Relaxed surfaces of Ti2GeBe3 (P63/mmc)

Miller indices refer to the conventional cell with roughly a = 4.7 Å, c = 7.5 Å. A slab's termination, or an adsorbate's site, needn't be the most stable one. Unless it was free, the lattice is the bulk crystal's, which may come from another functional.

A (0001) slab (12 Be, 4 Ge and 8 Ti atoms, net moment 7.5 μB), relaxed in r2SCAN with the first 8 atoms held:
24
Lattice="4.6361 0 0 -2.318 4.0149 0 0 0 28.6248" pbc="T T F"
Ti 2.318 1.338 12.587
Ge 0 0 13.099
Ti 0 2.677 13.61
Be 1.243 0.718 15.015
Be 3.393 0.718 15.015
Be 2.318 2.58 15.015
Ti 0 2.677 16.419
Ge 0 0 16.931
Be 1.172 0.676 7.444
Be 3.464 0.676 7.444
Be 2.318 2.662 7.444
Ti 0 2.677 8.673
Ge 0 0 9.316
Ti 2.318 1.338 9.713
Be 0 1.437 11.182
Be -1.074 3.297 11.182
Be 1.074 3.297 11.182
Ti 2.318 1.338 17.426
Be 0 1.426 18.857
Be -1.083 3.302 18.857
Be 1.083 3.302 18.857
Ti 2.318 1.338 20.221
Ge 0 0 20.917
Ti 0 2.677 21.15

A (0001) slab (12 Be, 4 Ge and 8 Ti atoms, net moment 4.2 μB), relaxed in r2SCAN with the first 10 atoms held:
24
Lattice="4.6361 0 0 -2.318 4.0149 0 0 0 29.5178" pbc="T T F"
Ti 0 2.677 11.694
Be 1.243 0.718 13.099
Be 3.393 0.718 13.099
Be 2.318 2.58 13.099
Ti 0 2.677 14.503
Ge 0 0 15.015
Ti 2.318 1.338 15.526
Be 0 1.435 16.931
Be -1.075 3.297 16.931
Be 1.075 3.297 16.931
Ge 0 0 7.456
Ti 2.318 1.338 7.932
Be 0 1.393 9.328
Be -1.112 3.319 9.328
Be 1.112 3.319 9.328
Ti 2.318 1.338 10.641
Ge 0 0 11.248
Ti 2.318 1.338 18.316
Ge 0 0 18.797
Ti 0 2.677 19.473
Be 1.211 0.699 20.74
Be 3.425 0.699 20.74
Be 2.318 2.616 20.74
Ti 0 2.677 21.958

A (10-13) slab (30 Be, 10 Ge and 20 Ti atoms, net moment 17.7 μB), relaxed in r2SCAN with the first 19 atoms held:
60
Lattice="4.6361 0 0 2.318 14.2768 0 0 0 25.2458" pbc="T T F"
Ti 2.318 10.035 10.656
Be 3.393 12.524 10.737
Be 5.879 12.524 10.737
Ti 2.318 0.654 10.87
Be 4.636 4.297 11.429
Ge 2.318 7.502 11.661
Be 4.636 10.707 11.893
Ti 4.636 0.074 12.452
Be 1.243 2.481 12.585
Be 3.393 2.481 12.585
Ti 2.318 4.969 12.666
Ge 4.636 12.947 12.739
Ti 4.636 6.648 12.811
Be 3.561 9.136 12.892
Be 5.711 9.136 12.892
Ti 2.318 11.543 13.026
Be 2.318 0.91 13.585
Ge 4.636 4.115 13.816
Be 2.318 7.32 14.048
Ge 2.318 14.254 7.437
Be 2.318 3.272 7.891
Ti 4.636 6.918 8.191
Ge 2.318 5.484 8.269
Be 3.428 9.243 8.407
Be 5.844 9.243 8.407
Ti 2.318 11.739 8.389
Ti 4.636 13.506 8.53
Be 1.204 1.6 8.621
Be 3.432 1.6 8.621
Ti 4.636 4.055 8.724
Be 2.318 7.652 9.302
Ge 4.636 10.934 9.435
Be 2.318 14.124 9.754
Ti 2.318 3.445 10.276
Be 1.083 5.857 10.376
Be 3.553 5.857 10.376
Ti 4.636 8.322 10.482
Ge 4.636 2.076 10.618
Ti 4.636 10.993 14.629
Be 3.385 13.351 14.74
Be 5.887 13.351 14.74
Ti 4.636 1.539 14.84
Ge 2.318 9.561 14.858
Ti 2.318 3.297 14.996
Be 1.233 5.753 15.098
Be 3.403 5.753 15.098
Ti 4.636 8.145 15.156
Be 2.318 11.749 15.822
Ge 2.318 0.702 16.006
Be 4.636 3.975 16.175
Ti 2.318 7.6 16.752
Be 3.515 10.004 16.808
Be 5.757 10.004 16.808
Ti 4.636 12.436 16.925
Be 1.109 2.379 17.073
Be 3.527 2.379 17.073
Ti 2.318 14.164 17.056
Ge 4.636 6.164 17.201
Ti 2.318 4.707 17.283
Be 4.636 8.413 17.581

A (10-12) slab (24 Be, 8 Ge and 16 Ti atoms, net moment 11 μB), relaxed in r2SCAN:
48
Lattice="4.6361 0 0 0 11.1008 0 0 0 25.6048" pbc="T T F"
Ti 0 3.094 7.582
Be 1.109 0.608 7.91
Be 3.527 0.608 7.91
Ti 2.318 9.353 8.121
Be 0 5.613 8.465
Ge 0 7.908 8.453
Ge 2.318 2.437 8.638
Be 0 10.276 9.078
Ti 2.318 6.586 9.167
Be 1.068 4.228 9.626
Be 3.568 4.228 9.626
Ti 0 1.841 9.919
Ti 2.318 0.048 10.113
Be 1.227 8.737 10.44
Be 3.409 8.737 10.44
Ti 0 6.366 10.854
Be 2.318 2.692 11.007
Ge 2.318 5.065 11.433
Ge 0 10.609 11.422
Be 2.318 7.417 11.773
Ti 0 3.722 12.022
Be 1.243 1.331 12.281
Be 3.393 1.331 12.281
Ti 2.318 9.953 12.723
Ti 0 8.312 12.882
Be 1.075 5.832 13.323
Be 3.561 5.832 13.323
Ti 2.318 3.441 13.583
Be 0 10.848 13.832
Ge 0 2.099 14.172
Ge 2.318 7.655 14.183
Be 0 4.472 14.597
Ti 2.318 0.798 14.751
Be 1.091 9.528 15.164
Be 3.545 9.528 15.164
Ti 0 7.116 15.492
Ti 2.318 5.323 15.686
Be 1.25 2.936 15.979
Be 3.386 2.936 15.979
Ti 0 0.578 16.438
Be 2.318 7.988 16.527
Ge 0 4.727 16.967
Be 2.318 1.551 17.14
Ge 2.318 10.357 17.152
Ti 0 8.911 17.484
Be 1.209 6.556 17.695
Be 3.427 6.556 17.695
Ti 2.318 4.069 18.023

A (10-11) slab (18 Be, 6 Ge and 12 Ti atoms, net moment 11.2 μB), relaxed in r2SCAN with the first 12 atoms held:
36
Lattice="4.6361 0 0 2.318 8.6526 0 0 0 24.7929" pbc="T T F"
Be 1.075 2.896 10.907
Be 3.561 2.896 10.907
Ge 2.318 4.927 11.16
Be 3.561 6.957 11.413
Be 5.711 6.957 11.413
Ti 2.318 0.743 11.99
Be 4.636 2.032 12.556
Ti 4.636 4.759 12.583
Ge 2.318 8.321 12.938
Ti 2.318 3.231 13.294
Be 2.318 5.958 13.321
Ti 4.636 7.247 13.886
Be 3.534 4.881 7.529
Be 5.739 4.881 7.529
Ge 4.636 6.865 7.565
Be 1.096 0.075 8.095
Be 3.54 0.075 8.095
Ti 4.636 2.681 8.417
Be 2.318 3.965 8.979
Ti 2.318 6.628 8.991
Ge 2.318 1.605 9.326
Ti 4.636 5.052 9.796
Be 4.636 7.807 9.782
Ti 4.636 0.472 10.305
Be 1.235 1.025 14.461
Be 3.401 1.025 14.461
Ge 4.636 3.046 14.661
Be 3.408 5.123 14.992
Be 5.864 5.123 14.992
Ti 2.318 7.546 15.581
Be 2.318 0.193 16.121
Ti 2.318 2.891 16.106
Ge 4.636 6.501 16.639
Ti 4.636 1.431 16.794
Be 4.636 4.089 16.79
Ti 2.318 5.288 17.314

A (10-10) slab (18 Be, 6 Ge and 12 Ti atoms, net moment 8.8 μB), relaxed in r2SCAN:
36
Lattice="4.6361 0 0 0 7.6647 0 0 0 25.6004" pbc="T T F"
Be 2.318 5.749 7.436
Ti 0 4.408 7.49
Ti 0 7.089 7.49
Be 1.017 1.916 8.257
Be 3.619 1.916 8.257
Ge 2.318 0.025 8.718
Ge 2.318 3.807 8.718
Be 1.065 5.749 9.486
Be 3.571 5.749 9.486
Ti 0 0.493 10.123
Ti 0 3.339 10.123
Be 2.318 1.916 10.207
Be 0 5.749 11.363
Ti 2.318 4.364 11.477
Ti 2.318 7.133 11.477
Be 1.239 1.916 12.074
Be 3.397 1.916 12.074
Ge 0 0 12.8
Ge 0 3.832 12.8
Be 1.239 5.749 13.526
Be 3.397 5.749 13.526
Ti 2.318 0.531 14.124
Ti 2.318 3.301 14.124
Be 0 1.916 14.237
Be 2.318 5.749 15.393
Ti 0 4.326 15.477
Ti 0 7.171 15.477
Be 1.065 1.916 16.114
Be 3.571 1.916 16.114
Ge 2.318 3.857 16.882
Ge 2.318 7.64 16.882
Be 1.017 5.749 17.344
Be 3.619 5.749 17.344
Ti 0 0.576 18.11
Ti 0 3.256 18.11
Be 2.318 1.916 18.164

A (11-20) slab (30 Be, 10 Ge and 20 Ti atoms, net moment 18.1 μB), relaxed in r2SCAN:
60
Lattice="7.6647 0 0 0 8.0299 0 0 0 26.1223" pbc="T T F"
Be 1.916 3.426 7.515
Be 5.749 4.603 7.515
Ge 0 0 8.378
Ge 3.832 0 8.378
Be 1.916 1.396 8.445
Ti 4.283 2.685 8.433
Ti 7.214 2.685 8.433
Ti 0.451 5.345 8.433
Ti 3.381 5.345 8.433
Be 5.749 6.634 8.445
Be 5.749 0.674 9.641
Be 1.916 3.301 9.555
Be 5.749 4.729 9.555
Be 1.916 7.356 9.641
Ti 0.498 1.344 10.737
Ti 3.334 1.344 10.737
Be 5.749 2.564 10.728
Be 1.916 5.466 10.728
Ti 4.331 6.686 10.737
Ti 7.166 6.686 10.737
Ge 0 4.015 10.77
Ge 3.832 4.015 10.77
Be 5.749 0.715 11.821
Be 1.916 7.315 11.821
Be 1.916 3.297 11.991
Be 5.749 4.733 11.991
Ge 0 0 13.061
Ge 3.832 0 13.061
Be 1.916 1.43 13.061
Ti 4.347 2.662 13.061
Ti 7.15 2.662 13.061
Ti 0.514 5.368 13.061
Ti 3.318 5.368 13.061
Be 5.749 6.6 13.061
Be 1.916 3.297 14.131
Be 5.749 4.733 14.131
Be 5.749 0.715 14.301
Be 1.916 7.315 14.301
Ti 0.498 1.344 15.386
Ti 3.334 1.344 15.386
Be 5.749 2.564 15.394
Ge 0 4.015 15.353
Ge 3.832 4.015 15.353
Be 1.916 5.466 15.394
Ti 4.331 6.686 15.386
Ti 7.166 6.686 15.386
Be 5.749 0.674 16.481
Be 1.916 7.356 16.481
Be 1.916 3.301 16.567
Be 5.749 4.729 16.567
Ge 0 0 17.744
Ge 3.832 0 17.744
Be 1.916 1.396 17.678
Ti 4.283 2.685 17.689
Ti 7.214 2.685 17.689
Ti 0.451 5.345 17.689
Ti 3.381 5.345 17.689
Be 5.749 6.634 17.678
Be 1.916 3.426 18.607
Be 5.749 4.603 18.607

A (20-21) slab (36 Be, 12 Ge and 24 Ti atoms, net moment 21.2 μB), relaxed in r2SCAN with the first 26 atoms held:
72
Lattice="4.6361 0 0 2.318 15.8465 0 0 0 25.8985" pbc="T T F"
Ge 2.318 2.69 10.781
Ti 2.318 14.985 11.234
Be 3.561 8.433 11.543
Be 5.711 8.433 11.543
Ti 4.636 10.939 11.558
Be 2.318 0.473 11.684
Ge 2.318 6.397 11.752
Be 2.318 12.322 11.82
Ti 4.636 1.856 11.946
Be 1.075 4.362 11.96
Be 3.561 4.362 11.96
Ti 4.636 13.656 12.269
Ge 2.318 10.105 12.723
Ti 4.636 6.553 13.176
Be 1.243 0.001 13.485
Be 3.393 0.001 13.485
Ti 2.318 2.507 13.5
Be 2.318 7.887 13.626
Ge 2.318 13.812 13.694
Be 4.636 3.89 13.762
Ti 4.636 9.271 13.888
Be 3.561 11.776 13.902
Be 5.711 11.776 13.902
Ti 2.318 5.224 14.211
Ge 4.636 1.673 14.665
Ti 4.636 13.968 15.118
Ti 2.318 0.127 7.428
Ti 2.318 12.061 7.709
Be 4.636 1.429 7.824
Ge 4.636 7.421 7.83
Be 3.415 9.376 7.906
Be 5.857 9.376 7.906
Be 4.636 13.407 7.97
Ti 2.318 2.843 8.066
Be 1.146 5.379 8.195
Be 3.49 5.379 8.195
Ti 2.318 14.683 8.428
Ge 4.636 11.173 8.738
Ti 2.318 7.528 9.262
Be 1.092 1.025 9.609
Be 3.544 1.025 9.609
Ti 4.636 3.497 9.561
Be 4.636 8.865 9.746
Be 2.318 4.913 9.861
Ge 4.636 14.837 9.855
Ti 2.318 10.294 9.952
Be 3.393 12.769 10.015
Be 5.879 12.769 10.015
Ti 4.636 6.221 10.359
Be 1.245 7.433 15.432
Be 3.392 7.433 15.432
Ti 2.318 9.903 15.498
Ge 4.636 5.357 15.595
Be 2.318 15.296 15.596
Be 4.636 11.349 15.706
Ti 2.318 0.856 15.764
Be 1.227 3.342 15.854
Be 3.409 3.342 15.854
Ti 2.318 12.699 16.215
Ge 4.636 9.032 16.712
Ti 2.318 5.502 17.026
Be 3.488 14.881 17.323
Be 5.784 14.881 17.323
Ti 4.636 1.482 17.421
Be 4.636 6.786 17.482
Be 3.41 10.831 17.539
Be 5.863 10.831 17.539
Ge 4.636 12.79 17.613
Be 2.318 2.839 17.653
Ti 2.318 8.144 17.736
Ti 4.636 4.237 18.042
Ge 2.318 0.702 18.462

A (20-23) slab (42 Be, 14 Ge and 28 Ti atoms, net moment 25.2 μB), relaxed in r2SCAN with the first 36 atoms held:
84
Lattice="4.6361 0 0 2.318 19.4953 0 0 0 26.3161" pbc="T T F"
Ti 4.636 14.11 10.917
Ge 2.318 3.546 11.127
Ti 2.318 7.811 11.074
Ti 4.636 18.777 11.18
Ti 2.318 12.478 11.337
Be 1.075 5.496 11.746
Be 3.561 5.496 11.746
Be 2.318 15.154 11.861
Ge 2.318 17.548 11.916
Be 4.636 0.446 11.971
Be 1.243 10.104 12.085
Be 3.393 10.104 12.085
Ti 4.636 3.122 12.495
Ge 4.636 12.054 12.705
Ti 4.636 16.319 12.652
Ti 4.636 7.789 12.758
Ti 2.318 1.49 12.915
Be 3.393 14.004 13.325
Be 5.879 14.004 13.325
Be 2.318 4.166 13.439
Ge 2.318 6.56 13.494
Be 2.318 8.953 13.55
Be 3.561 18.611 13.664
Be 5.711 18.611 13.664
Ti 2.318 11.629 14.073
Ti 4.636 5.331 14.231
Ge 4.636 1.066 14.284
Ti 2.318 16.296 14.337
Ti 4.636 9.998 14.494
Be 1.243 3.016 14.903
Be 3.393 3.016 14.903
Be 4.636 12.674 15.018
Ge 4.636 15.067 15.073
Be 4.636 17.461 15.128
Be 1.075 7.623 15.242
Be 3.561 7.623 15.242
Be 1.099 4.104 7.562
Be 3.537 4.104 7.562
Ti 2.318 16.635 7.875
Ge 4.636 6.066 7.955
Ti 4.636 1.802 8.064
Ti 4.636 15.018 8.257
Ge 2.318 0.48 8.632
Be 4.636 17.599 8.726
Be 2.318 2.917 8.831
Be 1.226 7.816 8.811
Be 3.41 7.816 8.811
Be 3.522 12.628 9.049
Be 5.75 12.628 9.049
Ti 2.318 5.59 9.296
Ge 2.318 14.541 9.493
Ti 2.318 18.777 9.503
Ti 2.318 10.337 9.591
Ti 4.636 3.877 9.815
Be 3.554 16.479 10.203
Be 5.718 16.479 10.203
Be 4.636 6.618 10.3
Ge 4.636 9.095 10.3
Be 4.636 11.455 10.428
Be 1.09 1.557 10.465
Be 3.547 1.557 10.465
Ti 2.318 0.711 15.597
Ge 2.318 9.561 15.805
Ti 2.318 13.835 15.813
Ti 2.318 5.325 15.934
Ti 2.318 18.464 16.129
Be 3.553 11.53 16.5
Be 5.719 11.53 16.5
Be 4.636 1.665 16.58
Be 4.636 6.487 16.711
Ge 4.636 4.103 16.761
Be 3.415 16.118 16.784
Be 5.857 16.118 16.784
Ti 4.636 9.121 17.186
Ti 2.318 2.765 17.329
Ge 4.636 18.026 17.429
Ti 4.636 13.75 17.509
Ti 2.318 7.569 17.604
Be 1.206 0.461 17.841
Be 3.431 0.461 17.841
Be 2.318 14.761 18.028
Be 2.318 10.148 18.089
Ge 2.318 12.523 18.395
Ti 4.636 11.2 18.82

A (11-22) slab (36 Be, 12 Ge and 24 Ti atoms, net moment 22.7 μB), relaxed in r2SCAN with the first 24 atoms held:
72
Lattice="8.0299 0 0 0 8.9577 0 0 0 25.8736" pbc="T T F"
Ti 2.677 0.442 11.317
Ti 1.338 4.921 11.317
Be 7.312 3.163 11.51
Be 4.733 7.642 11.51
Ge 0 0.88 11.582
Ge 4.015 5.359 11.582
Be 3.297 3.076 11.653
Be 0.718 7.555 11.653
Ti 5.353 1.318 11.846
Ti 6.692 5.796 11.846
Be 1.435 2.519 12.573
Be 2.58 6.998 12.573
Ti 5.353 3.721 13.3
Ti 6.692 8.2 13.3
Be 3.297 1.963 13.493
Be 0.718 6.442 13.493
Be 7.312 1.876 13.637
Ge 0 4.159 13.565
Be 4.733 6.355 13.637
Ge 4.015 8.638 13.565
Ti 1.338 0.118 13.83
Ti 2.677 4.597 13.83
Be 5.45 1.32 14.557
Be 6.595 5.799 14.557
Ti 2.658 2.882 7.416
Ti 1.357 7.361 7.416
Ge 7.98 3.277 7.538
Ge 4.065 7.756 7.538
Be 4.72 1.038 7.665
Be 7.325 5.516 7.665
Be 0.644 1.046 7.787
Be 3.371 5.525 7.787
Ti 5.347 3.67 7.903
Ti 6.698 8.149 7.903
Be 2.591 0.427 8.567
Be 1.424 4.906 8.567
Ti 6.664 1.628 9.329
Ti 5.381 6.107 9.329
Be 3.307 4.373 9.52
Be 0.708 8.851 9.52
Ge 3.996 2.086 9.629
Be 7.329 4.246 9.635
Ge 0.019 6.564 9.629
Be 4.716 8.725 9.635
Ti 1.343 2.529 9.811
Ti 2.672 7.008 9.811
Be 5.454 3.716 10.594
Be 6.591 8.195 10.594
Ti 1.338 2.517 15.341
Ti 2.677 6.996 15.341
Be 7.315 0.783 15.519
Ge 3.994 2.956 15.532
Be 4.729 5.262 15.519
Ge 0.021 7.435 15.532
Be 3.277 0.675 15.623
Be 0.738 5.154 15.623
Ti 6.672 3.401 15.755
Ti 5.373 7.88 15.755
Be 1.438 0.113 16.614
Be 2.577 4.591 16.614
Ti 5.319 1.316 17.264
Ti 6.726 5.795 17.264
Be 0.614 4.025 17.417
Be 3.401 8.504 17.417
Be 4.785 3.942 17.511
Be 7.26 8.421 17.511
Ge 8.005 1.699 17.628
Ge 4.04 6.178 17.628
Ti 2.679 2.145 17.758
Ti 1.336 6.623 17.758
Be 6.711 3.424 18.216
Be 5.333 7.903 18.216

A (10-13) slab (60 Be, 20 Ge and 40 Ti atoms, net moment 35.3 μB), relaxed in r2SCAN:
120
Lattice="4.6361 0 0 0 28.5535 0 0 0 25.4774" pbc="T T F"
Ge 0 28.547 7.451
Be 2.318 3.27 7.901
Be 0 17.489 7.94
Ti 0 6.935 8.168
Ti 2.318 21.179 8.214
Ge 2.318 5.488 8.257
Ge 0 19.733 8.313
Be 1.212 9.267 8.374
Be 3.424 9.267 8.374
Ti 2.318 11.768 8.394
Be 1.11 23.514 8.398
Be 3.526 23.514 8.398
Ti 0 26.023 8.377
Ti 2.318 27.794 8.537
Be 1.205 1.603 8.648
Be 3.431 1.603 8.648
Ti 0 13.498 8.561
Ti 0 4.059 8.728
Be 1.124 15.909 8.716
Be 3.512 15.909 8.716
Ti 2.318 18.301 8.771
Be 2.318 7.67 9.271
Be 0 21.929 9.316
Ge 0 10.943 9.429
Ge 2.318 25.217 9.413
Be 2.318 14.167 9.674
Be 0 28.404 9.769
Ti 2.318 3.454 10.281
Be 1.086 5.882 10.355
Be 3.55 5.882 10.355
Ti 0 8.344 10.441
Ti 0 17.756 10.371
Be 1.231 20.151 10.415
Be 3.406 20.151 10.415
Ti 2.318 22.602 10.476
Ge 0 2.083 10.642
Ti 2.318 10.101 10.606
Ti 0 24.355 10.617
Be 1.248 12.559 10.723
Be 3.388 12.559 10.723
Ge 2.318 16.339 10.676
Be 1.081 26.802 10.748
Be 3.555 26.802 10.748
Ti 2.318 0.644 10.905
Ti 0 14.912 10.882
Be 0 4.327 11.405
Be 2.318 18.596 11.466
Ge 2.318 7.53 11.633
Ge 0 21.797 11.683
Be 0 10.736 11.835
Be 2.318 25.001 11.845
Ti 0 0.063 12.461
Ti 2.318 14.325 12.496
Be 1.247 2.469 12.62
Be 3.389 2.469 12.62
Ti 2.318 4.989 12.634
Ge 0 12.947 12.739
Be 1.075 16.73 12.656
Be 3.561 16.73 12.656
Ti 0 19.255 12.686
Ge 2.318 27.224 12.739
Ti 0 6.638 12.791
Be 1.075 9.164 12.822
Be 3.561 9.164 12.822
Ti 2.318 20.905 12.843
Be 1.247 23.425 12.857
Be 3.389 23.425 12.857
Ti 2.318 11.569 12.981
Ti 0 25.83 13.017
Be 2.318 0.892 13.633
Be 0 15.157 13.642
Ge 0 4.097 13.794
Ge 2.318 18.364 13.845
Be 2.318 7.297 14.011
Be 0 21.566 14.072
Ti 0 10.982 14.595
Ti 2.318 25.25 14.572
Be 1.081 27.646 14.73
Be 3.555 27.646 14.73
Ge 2.318 9.555 14.802
Be 1.248 13.335 14.755
Be 3.388 13.335 14.755
Ge 0 23.811 14.835
Ti 0 1.539 14.86
Ti 2.318 15.793 14.872
Ti 2.318 3.292 15.001
Ti 0 17.55 15.037
Be 1.231 5.743 15.063
Be 3.406 5.743 15.063
Ti 0 8.138 15.106
Be 1.086 20.012 15.122
Be 3.55 20.012 15.122
Ti 2.318 22.44 15.197
Be 0 26.043 15.709
Be 2.318 11.727 15.803
Ge 0 14.951 16.048
Ge 2.318 0.677 16.064
Be 0 3.965 16.162
Be 2.318 18.224 16.206
Ti 2.318 7.593 16.707
Ti 0 21.835 16.749
Be 1.124 9.985 16.761
Be 3.512 9.985 16.761
Be 1.205 24.291 16.829
Be 3.431 24.291 16.829
Ti 0 12.396 16.917
Ti 2.318 26.653 16.941
Be 1.11 2.38 17.079
Be 3.526 2.38 17.079
Ti 2.318 14.125 17.083
Be 1.212 16.627 17.103
Be 3.424 16.627 17.103
Ti 0 28.424 17.1
Ge 0 6.161 17.164
Ge 2.318 20.406 17.22
Ti 2.318 4.715 17.264
Ti 0 18.958 17.309
Be 0 8.405 17.537
Be 2.318 22.623 17.576
Ge 0 25.9 18.026

A (20-21) slab (72 Be, 24 Ge and 48 Ti atoms, net moment 41.8 μB), relaxed in r2SCAN:
144
Lattice="9.2721 0 0 2.318 15.8465 0 0 0 26.3518" pbc="T T F"
Ge 9.273 3.66 7.437
Ti 2.351 0.132 7.877
Ti 6.921 0.132 7.875
Ti 2.317 12.069 8.162
Ti 6.954 12.052 8.167
Be 4.636 1.435 8.283
Be 9.273 1.518 8.259
Ge 4.637 7.415 8.3
Ge 9.273 7.414 8.308
Be 3.415 9.372 8.372
Be 5.859 9.371 8.37
Be 8.047 9.373 8.361
Be 10.496 9.373 8.362
Be 4.634 13.415 8.422
Be 9.273 13.414 8.42
Ti 2.325 2.868 8.514
Ti 6.947 2.868 8.514
Be 1.171 5.324 8.578
Be 8.1 5.325 8.577
Be 3.512 5.387 8.673
Be 5.762 5.387 8.673
Ti 2.316 14.697 8.871
Ti 6.955 14.688 8.893
Ge 4.635 11.176 9.191
Ge 9.273 11.17 9.188
Ti 2.314 7.52 9.708
Ti 6.959 7.517 9.708
Be 1.094 1.021 10.05
Be 8.178 1.021 10.048
Ti 4.637 3.514 10.022
Be 3.545 1.025 10.071
Be 5.728 1.024 10.07
Ti 9.272 3.486 10.135
Be 4.636 8.859 10.207
Be 9.272 8.862 10.203
Be 2.311 4.914 10.318
Be 6.961 4.914 10.319
Ge 4.627 14.844 10.312
Ge 9.28 14.841 10.309
Ti 2.318 10.302 10.403
Ti 6.955 10.298 10.404
Be 3.391 12.774 10.469
Be 5.88 12.764 10.471
Be 8.028 12.764 10.469
Be 10.517 12.774 10.468
Ti 4.635 6.224 10.841
Ti 9.273 6.227 10.815
Ge 2.333 2.7 11.247
Ge 6.94 2.7 11.245
Ti 2.317 14.985 11.696
Ti 6.955 14.984 11.692
Be 3.555 8.443 12.006
Be 5.718 8.442 12.005
Be 8.193 8.447 12.005
Be 10.351 8.448 12.005
Ti 4.636 10.933 12.014
Ti 9.272 10.934 12.014
Be 2.323 0.484 12.139
Be 6.949 0.476 12.135
Ge 2.313 6.411 12.204
Ge 6.959 6.407 12.205
Be 2.318 12.305 12.276
Be 6.954 12.298 12.276
Ti 4.637 1.842 12.394
Ti 9.27 1.853 12.395
Be 1.081 4.364 12.427
Be 3.56 4.351 12.423
Be 5.711 4.352 12.425
Be 8.192 4.365 12.428
Ti 4.639 13.64 12.725
Ti 9.269 13.639 12.724
Ge 2.319 10.107 13.176
Ge 6.953 10.103 13.176
Ti 4.633 6.569 13.626
Ti 9.275 6.571 13.628
Be 1.243 0.011 13.927
Be 3.394 0.012 13.929
Be 5.873 -0.001 13.925
Be 10.352 15.845 13.923
Ti 2.317 2.521 13.958
Ti 6.956 2.509 13.957
Be 2.318 7.911 14.076
Be 6.954 7.904 14.076
Ge 2.313 13.802 14.146
Ge 6.959 13.798 14.148
Be 4.631 3.879 14.213
Be 9.277 3.887 14.217
Ti 4.636 9.277 14.338
Ti 9.272 9.276 14.338
Be 3.555 11.768 14.346
Be 5.717 11.766 14.346
Be 8.193 11.761 14.346
Be 10.351 11.763 14.347
Ti 2.317 5.225 14.66
Ti 6.955 5.224 14.656
Ge 4.621 1.663 15.105
Ge 9.286 1.663 15.107
Ti 4.637 13.986 15.511
Ti 9.271 13.982 15.537
Be 1.244 7.446 15.882
Be 3.392 7.445 15.881
Be 5.881 7.435 15.882
Be 8.028 7.436 15.884
Ti 2.317 9.911 15.948
Ti 6.954 9.907 15.949
Ge 4.645 5.365 16.039
Ge 9.264 5.368 16.043
Be 2.311 15.296 16.033
Be 6.961 15.295 16.034
Be 9.272 11.347 16.149
Be 4.636 11.351 16.145
Ti 6.954 0.877 16.217
Ti 2.317 0.849 16.329
Be 1.226 3.339 16.282
Be 3.409 3.338 16.28
Be 5.86 3.342 16.302
Be 8.048 3.342 16.304
Ti 2.313 12.693 16.644
Ti 6.958 12.689 16.644
Ge 4.637 9.033 17.161
Ge 9.271 9.039 17.164
Ti 2.317 5.521 17.459
Ti 6.956 5.513 17.481
Be 3.51 14.822 17.678
Be 5.76 14.822 17.679
Ti 4.629 1.495 17.838
Ti 9.279 1.495 17.837
Be 8.101 14.885 17.774
Be 10.444 14.885 17.775
Be 4.638 6.794 17.929
Be 9.272 6.795 17.932
Be 3.413 10.838 17.982
Be 5.857 10.837 17.98
Be 8.048 10.836 17.99
Be 10.497 10.836 17.991
Ge 9.272 12.796 18.044
Be 6.954 2.845 18.093
Be 2.318 2.928 18.069
Ge 4.635 12.795 18.052
Ti 6.955 8.141 18.19
Ti 2.318 8.158 18.184
Ti 4.603 4.23 18.475
Ti 9.305 4.231 18.477
Ge 6.953 0.703 18.915
